Relaxed structures from a DFT study of a free-standing (101) film of 6 cation layers cut from tetragonal (P42/nmc) HfO2; indexed on a 3.6 × 3.6 × 5.2 Å cell, bare, doped with 1 Al for Hf and 1 interstitial H per 45 Å² cell

They can include metastable forms, forms that only their symmetry keeps from distorting, and reference structures, such as a clean host or a free molecule. Many lattices were held, and may come from another functional. Learned potentials proposed many of the starting structures, and made any amorphous part.

A film (1 Al, 1 H, 23 Hf and 48 O atoms), relaxed in r2SCAN+rVV10:
73
Lattice="7.1306 0 0 3.5653 6.2695 0 0 0 32" pbc="T T F"
O 4.219 5.917 7.022
O 8.984 3.907 7.274
O 5.289 3.323 7.439
O 3.724 0.026 7.488
Hf 7.156 4.148 8.003
Hf 1.819 0.812 8.135
Hf 3.586 4.399 8.122
Hf 5.228 1.372 8.244
O 7.243 1.992 8.156
O 3.372 2.202 8.788
O 9.484 5.882 9.148
O 5.499 5.327 9.151
O 7.67 3.915 9.954
O 5.402 1.963 10.26
O 1.582 1.325 10.378
O 3.669 4.195 10.48
Hf 3.415 2.187 10.927
Hf 8.918 5.26 10.991
O 3.629 0.049 11.133
Hf 5.197 5.561 11.148
Hf 7.124 2.366 11.236
O 6.919 0.204 11.765
O 8.972 3.369 12.041
O 5.911 3.896 12.121
O 4.089 1.959 12.917
O 5.384 6.268 13.248
O 7.206 2.204 13.417
O 8.703 5.641 13.371
Hf 6.978 0.193 13.924
Hf 5.316 3.283 13.977
Hf 8.743 3.609 14.078
O 3.601 4.342 14.078
Hf 3.533 0.409 14.181
O 6.91 4.473 14.725
O 5.405 1.42 15.018
O 2.308 1.946 15.077
O 4.071 6.25 15.894
O 8.939 4.298 16.211
O 5.115 3.694 16.341
O 3.61 0.24 16.364
Hf 1.73 1.335 16.933
Hf 6.972 4.5 16.894
Hf 5.159 1.657 17.039
O 7.144 2.376 17.032
Hf 3.511 4.713 17.162
O 3.326 2.502 17.691
O 5.379 5.762 18.014
O 9.387 6.244 18.01
O 7.591 4.279 18.87
O 5.36 2.333 19.19
O 3.556 4.545 19.341
O 1.523 1.787 19.391
Hf 8.799 5.64 19.842
Hf 3.408 2.56 19.864
Hf 5.139 5.996 20.041
O 3.568 0.442 20.113
Hf 7.013 2.75 20.256
O 6.825 0.496 20.645
O 5.831 4.346 21
O 8.78 3.932 21.111
O 3.997 2.519 21.811
O 1.708 0.514 22.143
O 6.859 2.418 22.387
Al 6.992 0.55 22.477
O 5.221 0.136 22.723
Hf 5.359 3.869 22.931
Hf 3.393 1.104 23.102
Hf 8.771 4.237 23.094
O 3.634 5.021 23.174
O 6.901 4.971 23.683
O 2.232 2.563 23.971
O 4.808 2.385 24.353
H 4.178 2.769 24.978

A film (1 Al, 1 H, 23 Hf and 48 O atoms), relaxed in r2SCAN+rVV10:
73
Lattice="7.1306 0 0 3.5653 6.2695 0 0 0 31.7" pbc="T T F"
O 7.778 5.892 6.989
O 5.412 3.882 7.238
O 8.848 3.299 7.405
O 0.152 0.002 7.454
Hf 3.585 4.123 7.969
Hf 5.378 0.787 8.101
O 3.671 1.967 8.122
Hf 7.145 4.374 8.087
Hf 1.656 1.347 8.211
O 6.931 2.178 8.755
O 9.058 5.303 9.118
O 5.911 5.857 9.114
O 4.098 3.89 9.921
O 1.83 1.938 10.227
O 5.141 1.301 10.345
O 7.228 4.171 10.448
Hf 6.974 2.162 10.895
Hf 5.346 5.236 10.958
O 0.057 0.025 11.1
Hf 8.755 5.538 11.115
Hf 3.552 2.341 11.204
O 3.347 0.18 11.733
O 5.399 3.345 12.009
O 2.339 3.872 12.088
O 7.648 1.934 12.884
O 8.942 6.245 13.215
O 5.13 5.618 13.341
O 3.634 2.18 13.385
Hf 3.407 0.169 13.893
Hf 8.874 3.26 13.942
Hf 5.17 3.586 14.046
O 7.159 4.318 14.045
Hf 7.091 0.386 14.15
O 3.337 4.45 14.692
O 1.831 1.398 14.988
O 5.868 1.924 15.044
O 7.637 6.226 15.859
O 5.366 4.273 16.18
O 7.166 0.217 16.334
O 8.673 3.675 16.313
Hf 5.288 1.316 16.9
Hf 3.399 4.479 16.862
Hf 1.583 1.642 17.008
O 3.57 2.354 17.001
Hf 7.071 4.692 17.133
O 6.881 2.478 17.669
O 8.927 5.754 17.995
O 5.819 6.226 17.962
O 4.007 4.26 18.836
O 1.788 2.306 19.168
O 7.103 4.525 19.311
O 5.08 1.783 19.397
Hf 5.22 5.624 19.786
Hf 6.978 2.539 19.85
Hf 8.687 5.988 20.027
O 7.125 0.422 20.091
Hf 3.437 2.746 20.248
O 3.225 0.475 20.635
O 9.365 4.331 20.974
O 5.174 3.969 21.101
O 7.529 2.506 21.809
O 5.263 0.506 22.122
O 3.283 2.414 22.362
Al 3.411 0.545 22.453
O 1.655 0.17 22.844
Hf 8.888 3.877 22.917
Hf 6.916 1.126 23.131
Hf 5.182 4.258 23.084
O 7.18 5.019 23.116
O 3.301 4.965 23.669
O 5.754 2.571 23.937
O 8.371 2.424 24.355
H 1.997 1.949 24.711

A film (1 Al, 1 H, 23 Hf and 48 O atoms), relaxed in r2SCAN+rVV10:
73
Lattice="7.1306 0 0 3.5653 6.2695 0 0 0 32.5" pbc="T T F"
O 6.536 1.864 6.984
O 3.39 1.12 7.396
O 8.375 4.33 7.439
O 5.07 4.114 7.794
Hf 8.276 2.217 7.888
Hf 6.665 5.535 8.113
O 1.116 0.204 8.269
Hf 5.04 2.101 8.277
Hf 3.195 4.985 8.361
O 5.305 0.062 8.961
O 2.915 3.074 9.006
O 6.987 2.685 9.338
O 6.592 5.694 10.078
O 3.581 5.111 10.43
O 4.806 2.02 10.516
Hf 8.56 6.174 11.008
O 1.714 1.76 11.151
Hf 3.204 3.162 11.168
Hf 6.946 2.737 11.342
O 8.427 4.201 11.372
Hf 5.145 6.074 11.538
O 6.628 0.768 12.041
O 5.455 4.002 12.043
O 3.547 0.296 12.418
O 3.191 3.384 13.187
O 7.29 2.804 13.574
O 4.906 5.95 13.623
Hf 5.156 3.826 14.1
O 9.012 5.71 14.225
Hf 6.913 0.887 14.296
Hf 3.544 0.403 14.431
O 5.012 1.863 14.468
Hf 8.882 3.748 14.623
O 2.036 1.655 15.135
O 6.762 4.742 15.146
O 3.718 4.223 15.527
O 6.907 1.053 16.294
O 3.904 0.48 16.673
O 8.628 3.629 16.715
Hf 1.748 1.504 17.197
O 5.61 3.385 17.317
Hf 7.072 4.838 17.399
Hf 3.716 4.353 17.53
O 5.173 5.811 17.549
Hf 5.484 1.433 17.736
O 3.359 2.409 18.228
O 9.333 5.6 18.252
O 7.447 1.914 18.622
O 7.051 5.018 19.405
O 5.253 1.341 19.84
O 4.106 4.366 19.766
Hf 8.965 5.423 20.283
O 2.173 1.015 20.358
Hf 3.617 2.46 20.439
Hf 7.429 1.999 20.647
O 8.892 3.474 20.691
Hf 5.586 5.345 20.911
O 7.025 0.028 21.297
O 6.114 3.352 21.45
O 7.581 5.909 21.75
O 3.763 2.72 22.414
O 7.986 1.804 22.82
O 5.22 5.305 22.987
Al 0.074 0.086 23.137
Hf 5.724 3.165 23.473
O 9.639 4.989 23.594
Hf 7.701 5.987 23.726
O 5.726 1.131 23.771
Hf 2.319 2.894 23.799
O 7.394 3.999 24.291
O 2.958 1.114 24.562
O 4.235 3.369 24.953
H 4.282 2.583 25.516

A film (1 Al, 1 H, 23 Hf and 48 O atoms), relaxed in r2SCAN+rVV10:
73
Lattice="7.1306 0 0 3.5653 6.2695 0 0 0 32" pbc="T T F"
O 6.481 5.904 7.022
O 8.846 3.893 7.276
O 5.411 3.311 7.441
O 6.976 0.014 7.488
Hf 3.544 4.136 8.004
Hf 1.75 0.8 8.134
Hf 7.114 4.387 8.123
Hf 5.472 1.36 8.245
O 3.457 1.981 8.155
O 7.328 2.189 8.788
O 8.347 5.87 9.148
O 5.2 5.315 9.151
O 3.03 3.903 9.955
O 5.298 1.951 10.26
O 1.988 1.312 10.378
O 7.031 4.183 10.48
Hf 7.286 2.174 10.928
Hf 8.913 5.248 10.991
O 7.071 0.038 11.133
Hf 5.503 5.549 11.149
Hf 3.577 2.353 11.237
O 3.781 0.192 11.766
O 8.858 3.356 12.042
O 4.789 3.884 12.121
O 6.61 1.946 12.917
O 5.317 6.256 13.248
O 3.494 2.192 13.418
O 9.128 5.629 13.371
Hf 3.723 0.181 13.924
Hf 5.385 3.271 13.977
Hf 9.089 3.597 14.078
O 7.099 4.33 14.079
Hf 7.167 0.397 14.18
O 3.79 4.462 14.725
O 5.296 1.407 15.019
O 1.261 1.934 15.077
O 6.629 6.239 15.894
O 8.892 4.286 16.211
O 5.586 3.682 16.34
O 7.09 0.228 16.364
Hf 1.839 1.323 16.933
Hf 3.729 4.488 16.893
Hf 5.542 1.645 17.039
O 3.556 2.365 17.031
Hf 7.189 4.701 17.161
O 7.374 2.49 17.691
O 5.32 5.749 18.013
O 8.443 6.232 18.01
O 3.108 4.266 18.869
O 5.341 2.322 19.189
O 7.143 4.533 19.34
O 2.047 1.773 19.387
Hf 9.032 5.627 19.843
Hf 7.294 2.549 19.863
Hf 5.56 5.983 20.039
O 7.131 0.431 20.111
Hf 3.687 2.736 20.253
O 3.872 0.484 20.642
O 4.866 4.334 20.999
O 9.047 3.916 21.108
O 6.701 2.507 21.81
O 1.861 0.5 22.141
O 3.84 2.405 22.384
Al 3.707 0.537 22.473
O 5.479 0.12 22.714
Hf 5.34 3.856 22.93
Hf 7.305 1.09 23.098
Hf 9.058 4.222 23.091
O 7.065 5.009 23.171
O 3.796 4.956 23.681
O 8.466 2.549 23.969
O 5.888 2.368 24.35
H 6.517 2.751 24.978

A film (1 Al, 1 H, 23 Hf and 48 O atoms), relaxed in r2SCAN+rVV10:
73
Lattice="7.1306 0 0 3.5653 6.2695 0 0 0 30.7" pbc="T T F"
O 3.566 0.275 7.026
O 7.109 0.272 7.023
O 5.353 3.709 7.204
O 8.919 3.689 7.215
Hf 3.572 4.646 7.843
Hf 7.131 4.646 7.845
Hf 1.801 1.444 7.946
Hf 5.365 1.408 7.935
O 3.584 2.327 8.521
O 7.133 2.324 8.519
O 5.344 5.819 8.741
O 8.909 5.811 8.752
O 3.561 4.449 9.909
O 7.133 4.447 9.91
O 1.792 1.671 10.135
O 5.357 1.647 10.155
Hf 3.58 2.56 10.74
Hf 7.135 2.557 10.742
Hf 5.354 5.654 10.784
Hf 8.922 5.663 10.809
O 3.558 0.269 11.379
O 7.152 0.268 11.381
O 5.347 3.775 11.619
O 8.915 3.761 11.631
O 3.596 2.375 12.827
O 7.1 2.372 12.822
O 5.356 5.862 13.121
O 8.92 5.912 13.086
Hf 3.562 0.499 13.68
Hf 7.15 0.498 13.696
Hf 5.354 3.626 13.704
Hf 8.923 3.605 13.695
O 3.545 4.482 14.298
O 7.167 4.474 14.299
O 1.772 1.754 14.541
O 5.356 1.716 14.566
O 3.462 0.32 15.741
O 7.216 0.324 15.775
O 5.359 3.902 15.967
O 8.92 3.798 16.074
Hf 5.382 1.58 16.584
Hf 3.566 4.699 16.634
Hf 7.143 4.721 16.604
Hf 1.805 1.566 16.664
O 3.678 2.431 17.211
O 7.069 2.449 17.26
O 8.871 6.013 17.419
O 5.362 5.908 17.591
O 3.239 4.456 18.644
O 7.218 4.57 18.716
O 1.834 2.043 18.757
O 5.372 1.703 19.152
Al 5.626 5.7 19.336
Hf 8.933 5.735 19.505
Hf 7.197 2.641 19.555
Hf 3.568 2.661 19.564
O 0.428 0.32 19.863
O 3.387 0.37 20.163
O 5.232 4.191 20.286
O 8.795 3.787 20.571
H 0.695 0.204 20.805
O 9.101 6.178 21.547
O 6.699 2.432 21.62
O 3.666 2.573 21.718
O 5.204 6.174 22.159
Hf 3.741 0.537 22.315
Hf 5.234 4.093 22.28
Hf 8.924 3.734 22.592
Hf 6.938 0.856 22.923
O 7.156 4.766 22.935
O 3.449 4.721 23.257
O 1.312 2.103 23.582
O 5.125 1.208 23.677

A film (1 Al, 1 H, 23 Hf and 48 O atoms), relaxed in r2SCAN+rVV10:
73
Lattice="7.1306 0 0 3.5653 6.2695 0 0 0 30.7" pbc="T T F"
O 3.573 0.275 7.025
O 7.155 0.273 7.024
O 5.352 3.692 7.211
O 8.917 3.706 7.203
Hf 3.569 4.646 7.841
Hf 7.138 4.646 7.841
Hf 1.777 1.413 7.936
Hf 5.341 1.439 7.943
O 3.559 2.327 8.518
O 7.136 2.325 8.519
O 5.36 5.811 8.748
O 8.924 5.818 8.74
O 3.577 4.449 9.908
O 7.139 4.446 9.907
O 1.784 1.651 10.15
O 5.348 1.668 10.136
Hf 3.562 2.559 10.741
Hf 7.135 2.558 10.739
Hf 5.349 5.661 10.802
Hf 8.916 5.654 10.785
O 3.577 0.265 11.377
O 7.122 0.271 11.375
O 5.356 3.763 11.628
O 8.921 3.773 11.621
O 3.548 2.37 12.821
O 7.165 2.374 12.824
O 5.347 5.907 13.086
O 8.918 5.87 13.109
Hf 3.576 0.494 13.677
Hf 7.122 0.499 13.683
Hf 5.352 3.614 13.695
Hf 8.909 3.624 13.706
O 3.586 4.475 14.293
O 7.111 4.489 14.286
O 5.358 1.755 14.535
O 1.792 1.715 14.566
O 3.684 0.33 15.748
O 7.038 0.323 15.751
O 8.902 3.887 15.995
O 5.356 3.802 16.05
Hf 1.794 1.602 16.59
Hf 5.335 1.553 16.625
Hf 3.575 4.715 16.611
Hf 7.106 4.732 16.649
O 3.512 2.444 17.243
O 7.185 2.403 17.257
O 5.397 6.052 17.41
O 8.912 5.9 17.597
O 3.935 4.516 18.6
O 6.77 4.46 18.653
O 5.312 1.803 18.889
O 1.812 1.693 19.13
Al 8.974 6.105 19.36
Hf 7.123 2.65 19.484
Hf 5.34 5.737 19.544
Hf 3.563 2.747 19.563
O 9.005 4.269 19.931
O 3.853 0.181 20.247
O 6.958 0.395 20.15
O 5.2 3.767 20.587
H 9.078 4.615 20.86
O 7.417 2.644 21.517
O 3.09 2.353 21.592
O 5.348 5.986 21.802
O 9.176 5.534 22.168
Hf 3.802 0.297 22.263
Hf 7.174 0.759 22.315
Hf 5.383 3.715 22.589
O 5.327 1.66 22.903
Hf 9.012 3.418 22.901
O 7.087 4.644 23.245
O 3.711 4.052 23.572
O 1.262 1.7 23.676

A film (1 Al, 1 H, 23 Hf and 48 O atoms), relaxed in r2SCAN+rVV10:
73
Lattice="7.1306 0 0 3.5653 6.2695 0 0 0 30.6" pbc="T T F"
O 3.554 0.243 6.977
O 7.138 0.244 6.977
O 5.349 3.661 7.164
O 8.915 3.677 7.156
Hf 3.564 4.616 7.794
Hf 7.134 4.615 7.795
Hf 1.786 1.38 7.889
Hf 5.352 1.41 7.896
O 3.561 2.294 8.472
O 7.139 2.296 8.47
O 5.348 5.78 8.703
O 8.913 5.787 8.691
O 3.568 4.418 9.859
O 7.13 4.417 9.861
O 1.784 1.62 10.104
O 5.351 1.638 10.086
Hf 3.564 2.529 10.69
Hf 7.136 2.528 10.691
Hf 8.915 5.623 10.735
Hf 5.347 5.631 10.76
O 3.579 0.239 11.326
O 7.118 0.237 11.331
O 5.348 3.732 11.58
O 8.917 3.742 11.572
O 3.55 2.343 12.776
O 7.155 2.342 12.772
O 5.348 5.883 13.034
O 8.911 5.836 13.067
Hf 3.574 0.468 13.626
Hf 7.118 0.468 13.641
Hf 5.346 3.565 13.647
Hf 8.91 3.599 13.656
O 7.1 4.447 14.245
O 3.59 4.452 14.236
O 1.781 1.689 14.506
O 5.364 1.719 14.506
O 3.657 0.294 15.69
O 7.068 0.294 15.722
O 8.907 3.875 15.915
O 5.345 3.772 16.021
Hf 1.762 1.529 16.521
Hf 5.328 1.535 16.636
Hf 3.566 4.676 16.564
Hf 7.117 4.699 16.555
O 3.456 2.39 17.171
O 7.207 2.414 17.195
O 5.405 5.983 17.394
O 8.898 5.885 17.544
O 3.861 4.453 18.558
O 5.316 2.034 18.731
O 7.038 4.548 18.655
O 1.765 1.635 19.116
Al 8.704 5.565 19.293
Hf 7.096 2.643 19.45
Hf 3.543 2.68 19.485
Hf 5.313 5.749 19.497
O 6.765 0.212 19.825
O 3.852 0.275 20.146
O 8.984 4.027 20.227
O 5.342 3.892 20.505
H 6.493 0.024 20.769
O 7.277 2.423 21.479
O 3.426 2.463 21.576
O 1.735 0.038 21.689
O 9.245 5.939 22.039
Hf 3.841 0.503 22.187
Hf 9.076 3.798 22.373
Hf 5.382 3.716 22.498
Hf 7.361 0.936 22.791
O 7.144 4.754 22.907
O 5.396 1.826 23.246
O 3.737 4.511 23.258
O 1.533 2.146 23.623

A film (1 Al, 1 H, 23 Hf and 48 O atoms), relaxed in r2SCAN+rVV10:
73
Lattice="7.1306 0 0 3.5653 6.2695 0 0 0 31" pbc="T T F"
O 4.068 5.929 7.014
O 3.549 0.258 7.109
O 8.679 3.445 7.233
O 5.323 3.419 7.636
Hf 1.636 1.069 7.893
Hf 3.312 4.329 7.972
Hf 7.092 4.576 8.02
Hf 5.003 1.402 8.221
O 8.889 5.655 8.686
O 7.041 1.601 8.809
O 3.232 2.273 8.778
O 5.773 5.842 9.164
O 7.549 3.946 9.913
O 3.557 4.5 9.992
O 5.016 1.405 10.295
Hf 8.769 5.477 10.836
O 1.718 1.531 10.942
Hf 6.881 2.28 10.93
Hf 3.42 2.622 11.028
Hf 5.099 5.688 11.122
O 5.316 3.669 11.617
O 6.805 0.241 11.656
O 7.071 5.864 11.791
O 9.322 3.93 12.079
O 3.995 1.969 12.897
O 7.114 2.481 12.967
O 5.041 5.723 13.277
Hf 5.224 3.502 13.803
Hf 3.327 0.296 13.904
O 8.867 5.851 13.863
Hf 7.005 0.63 14.003
Hf 8.7 3.747 14.067
O 1.785 1.721 14.578
O 6.845 4.519 14.572
O 3.525 3.957 14.737
O 5.767 1.962 15.083
O 0.399 0.038 15.901
O 3.592 0.437 15.939
O 8.626 3.824 16.251
Hf 1.661 1.575 16.675
O 5.364 3.927 16.85
Hf 3.382 4.592 16.947
Hf 7.063 4.951 17.034
Hf 5.181 1.755 17.08
O 3.336 2.532 17.288
O 7.149 2.113 17.732
O 8.987 6.037 17.728
O 2.179 0.107 18.048
H 2.436 1.664 18.982
O 7.41 4.487 19.007
O 3.726 4.55 18.977
O 5.001 1.959 19.316
O 2.115 2.216 19.711
Hf 6.954 2.658 19.821
Hf 8.899 5.917 19.916
Hf 5.24 5.801 19.967
O 7.13 0.612 20.065
Al 3.674 3.128 20.212
O 3.508 0.137 20.652
O 5.43 3.928 20.794
O 9.466 4.329 21.021
O 7.443 2.61 21.821
O 3.763 2.589 22.029
O 5.113 6.091 22.14
O 5.471 0.338 22.17
Hf 3.432 0.613 22.616
Hf 9.065 3.769 22.901
Hf 5.31 3.913 22.915
Hf 7.131 1.049 23.044
O 7.241 4.877 23.319
O 1.937 1.847 23.712
O 3.573 4.682 23.708
O 5.903 2.336 23.986

A film (1 Al, 1 H, 23 Hf and 48 O atoms), relaxed in r2SCAN+rVV10:
73
Lattice="7.1306 0 0 3.5653 6.2695 0 0 0 30.5" pbc="T T F"
O 4.063 5.98 6.98
O 3.504 0.308 7.053
O 8.629 3.513 7.175
O 5.281 3.48 7.525
Hf 1.596 1.129 7.884
Hf 3.282 4.376 7.895
Hf 7.032 4.634 7.93
Hf 4.98 1.486 8.151
O 8.865 5.722 8.58
O 3.2 2.328 8.685
O 6.992 1.684 8.754
O 5.775 5.917 9.159
O 7.449 4.018 9.849
O 3.576 4.505 9.911
O 4.984 1.541 10.243
Hf 8.688 5.548 10.651
O 1.692 1.62 10.847
Hf 3.373 2.717 10.947
Hf 6.879 2.317 10.959
Hf 5.155 5.765 11.148
O 6.802 0.232 11.371
O 5.375 3.751 11.71
O 7.143 6.1 11.795
O 9.128 4.032 11.94
H 9.591 6.041 12.743
O 3.632 2.294 12.902
O 7.067 2.251 13.084
O 5.083 5.965 13.311
O 9.289 6.069 13.673
Hf 3.571 0.501 13.93
Hf 5.365 3.586 13.885
Hf 8.968 3.652 13.962
Al 7.378 0.739 14.114
O 7.158 4.596 14.276
O 1.853 1.749 14.745
O 3.614 4.204 14.68
O 5.099 1.837 14.864
O 7.18 0.396 15.873
O 3.496 0.294 16.007
O 5.468 3.91 16.242
O 8.855 3.885 16.211
Hf 5.368 1.612 16.846
Hf 3.604 4.752 16.77
Hf 1.806 1.573 16.864
Hf 7.165 4.752 16.902
O 3.584 2.51 17.39
O 7.152 2.431 17.489
O 5.272 5.987 17.737
O 8.976 5.996 17.686
O 3.549 4.581 18.913
O 7.148 4.61 18.925
O 1.826 1.827 19.151
O 5.342 1.815 19.175
Hf 3.583 2.719 19.746
Hf 7.151 2.686 19.745
Hf 5.356 5.803 19.812
Hf 8.947 5.804 19.79
O 3.579 0.409 20.415
O 7.155 0.458 20.381
O 5.363 3.915 20.627
O 8.902 3.91 20.636
O 3.575 2.547 21.795
O 7.124 2.547 21.799
O 5.349 6.032 22.029
O 8.95 6.038 22.01
Hf 3.595 0.646 22.587
Hf 7.154 0.684 22.616
Hf 5.352 3.712 22.697
Hf 8.929 3.716 22.699
O 3.575 4.649 23.346
O 7.146 4.676 23.321
O 1.773 1.821 23.515
O 5.348 1.813 23.52

A film (1 Al, 1 H, 23 Hf and 48 O atoms), relaxed in r2SCAN+rVV10:
73
Lattice="7.1306 0 0 3.5653 6.2695 0 0 0 30.6" pbc="T T F"
O 0.474 0.125 7.019
O 8.829 4.215 7.154
O 5.301 3.615 7.349
O 3.573 0.356 7.476
Hf 7.059 4.569 7.935
Hf 3.433 4.772 8.045
Hf 1.738 1.137 8.197
Hf 5.088 1.689 8.2
O 7.142 2.353 8.601
O 3.274 2.626 8.63
O 5.298 5.597 9.119
O 9.367 6.139 9.056
O 7.547 4.506 9.882
O 5.147 2.03 10.204
O 1.762 1.533 10.331
O 3.527 4.494 10.6
Hf 7.084 2.672 10.704
Hf 3.371 2.532 11.013
Hf 8.904 5.605 11.108
Hf 5.159 5.756 11.238
O 6.958 0.637 11.45
O 3.539 0.221 11.701
O 8.643 3.583 11.937
O 5.79 3.83 11.932
H 6.996 1.549 12.705
O 3.654 2.458 12.983
O 9.092 5.835 13.349
O 5.092 5.949 13.357
O 7.071 1.96 13.608
Hf 3.563 0.439 14
Hf 5.336 3.49 13.995
Hf 8.919 3.538 14.025
Al 7.081 0.085 14.17
O 7.118 4.508 14.387
O 3.566 4.398 14.665
O 2.142 1.739 14.89
O 4.977 1.695 14.921
O 7.119 0.31 15.935
O 3.527 0.149 16.124
O 5.402 3.774 16.261
O 8.842 3.788 16.27
Hf 1.794 1.467 16.885
Hf 5.33 1.47 16.907
Hf 7.117 4.597 16.947
Hf 3.563 4.651 16.902
O 7.125 2.322 17.537
O 3.556 2.412 17.47
O 5.22 5.861 17.777
O 9.005 5.863 17.775
O 3.55 4.456 19.011
O 7.114 4.497 18.976
O 1.798 1.687 19.224
O 5.314 1.692 19.226
Hf 3.554 2.578 19.813
Hf 7.124 2.565 19.805
Hf 5.325 5.683 19.868
Hf 8.916 5.681 19.868
O 7.119 0.337 20.449
O 3.556 0.287 20.482
O 5.36 3.785 20.694
O 8.871 3.784 20.692
O 3.549 2.425 21.858
O 7.117 2.419 21.865
O 5.32 5.908 22.083
O 8.92 5.904 22.083
Hf 3.558 0.524 22.657
Hf 7.121 0.555 22.678
Hf 5.332 3.589 22.758
Hf 8.904 3.588 22.759
O 3.554 4.523 23.407
O 7.118 4.551 23.385
O 1.767 1.689 23.581
O 5.331 1.687 23.577

A film (1 Al, 1 H, 23 Hf and 48 O atoms), relaxed in r2SCAN+rVV10:
73
Lattice="7.1306 0 0 3.5653 6.2695 0 0 0 30.4" pbc="T T F"
O 3.522 0.271 7.023
O 7.095 0.267 7.048
O 5.298 3.695 7.214
O 8.894 3.683 7.215
Hf 3.529 4.636 7.844
Hf 1.748 1.422 7.945
Hf 7.096 4.639 7.859
Hf 5.319 1.413 7.953
O 7.092 2.345 8.495
O 3.536 2.298 8.562
O 5.33 5.802 8.752
O 8.855 5.805 8.754
O 3.513 4.448 9.9
O 7.112 4.437 9.934
O 1.719 1.65 10.141
O 5.344 1.634 10.158
Hf 3.53 2.542 10.741
Hf 7.098 2.558 10.75
Hf 8.882 5.645 10.815
Hf 5.307 5.657 10.792
O 3.516 0.299 11.323
O 7.106 0.213 11.462
O 5.288 3.754 11.595
O 8.909 3.748 11.651
O 7.08 2.369 12.798
O 3.581 2.34 12.866
O 5.392 5.845 13.132
O 8.795 5.92 13.113
Hf 5.301 3.601 13.65
Hf 7.09 0.448 13.733
Hf 3.515 0.512 13.677
Hf 8.865 3.595 13.738
O 3.504 4.56 13.954
O 7.091 4.34 14.481
O 1.669 1.699 14.582
O 5.458 1.796 14.655
H 4.999 5.157 15.627
O 3.605 0.337 15.695
O 7.152 0.135 15.901
O 5.02 4.247 15.982
O 9.099 3.826 16.05
Hf 5.352 1.405 16.655
Hf 1.855 1.603 16.664
Hf 7.189 4.705 16.669
Al 3.307 4.788 16.766
O 7.037 2.561 17.042
O 3.674 2.327 17.309
O 8.833 5.835 17.485
O 5.739 6.057 17.592
O 3.632 4.611 18.537
O 1.74 1.928 18.842
O 7.264 4.479 18.81
O 5.421 1.638 18.937
Hf 7.096 2.596 19.509
Hf 3.601 2.665 19.487
Hf 5.357 5.692 19.542
Hf 8.934 5.75 19.614
O 3.526 0.421 20.141
O 7.21 0.373 20.189
O 5.315 3.8 20.324
O 9.229 3.896 20.475
O 7.225 2.558 21.512
O 3.76 2.417 21.634
O 5.377 5.851 21.796
O 8.929 6.064 21.764
Hf 3.502 0.509 22.334
Hf 7.151 0.672 22.394
Hf 5.401 3.629 22.452
Hf 9.019 3.662 22.489
O 3.606 4.591 23.137
O 7.238 4.623 23.091
O 1.845 1.707 23.221
O 5.694 1.823 23.377

A film (1 Al, 1 H, 23 Hf and 48 O atoms), relaxed in r2SCAN+rVV10:
73
Lattice="7.1306 0 0 3.5653 6.2695 0 0 0 30.4" pbc="T T F"
O 0.355 0.097 6.977
O 3.589 0.253 7.243
O 8.896 3.839 7.184
O 5.395 3.576 7.316
Hf 7.162 4.543 7.887
Hf 1.747 1.166 8.023
Hf 3.527 4.623 7.98
Hf 5.198 1.533 8.081
O 3.444 2.426 8.537
O 7.146 2.19 8.625
O 9.156 5.896 8.837
O 5.34 5.646 8.947
O 7.375 4.388 9.881
O 5.229 1.743 10.192
O 3.533 4.37 10.19
O 1.832 1.552 10.251
Hf 7.135 2.499 10.768
Hf 3.483 2.49 10.852
Hf 8.903 5.561 10.891
Hf 5.276 5.666 11.008
O 7.067 0.354 11.189
O 3.578 0.172 11.593
O 8.713 3.643 11.837
O 5.655 3.784 11.779
H 6.077 1.457 12.763
O 3.661 2.466 12.861
O 6.859 1.932 13.105
O 5.186 5.964 13.217
O 9.1 5.947 13.25
Hf 3.557 0.526 13.816
Hf 5.362 3.601 13.85
Hf 9.03 3.691 13.875
Al 7.175 0.181 13.953
O 7.171 4.471 14.255
O 3.629 4.515 14.501
O 1.975 1.835 14.646
O 4.975 1.827 14.798
O 7.118 0.426 15.736
O 3.429 0.233 15.888
O 8.923 3.907 16.129
O 5.414 3.91 16.161
Hf 1.821 1.594 16.684
Hf 3.608 4.808 16.749
Hf 5.383 1.623 16.756
Hf 7.179 4.712 16.768
O 3.577 2.481 17.321
O 7.168 2.462 17.351
O 5.194 6.035 17.635
O 8.962 6.01 17.592
O 3.53 4.587 18.828
O 7.11 4.633 18.801
O 1.806 1.835 19.092
O 5.356 1.841 19.065
Hf 3.577 2.711 19.64
Hf 7.152 2.717 19.652
Hf 5.351 5.838 19.706
Hf 8.932 5.825 19.701
O 3.58 0.437 20.306
O 7.134 0.461 20.295
O 5.352 3.94 20.531
O 8.866 3.942 20.536
O 3.545 2.573 21.689
O 7.114 2.56 21.703
O 5.348 6.065 21.922
O 8.929 6.058 21.923
Hf 3.585 0.688 22.5
Hf 7.147 0.687 22.512
Hf 5.342 3.739 22.593
Hf 8.907 3.737 22.6
O 3.565 4.683 23.236
O 7.127 4.69 23.228
O 1.764 1.843 23.423
O 5.315 1.841 23.417
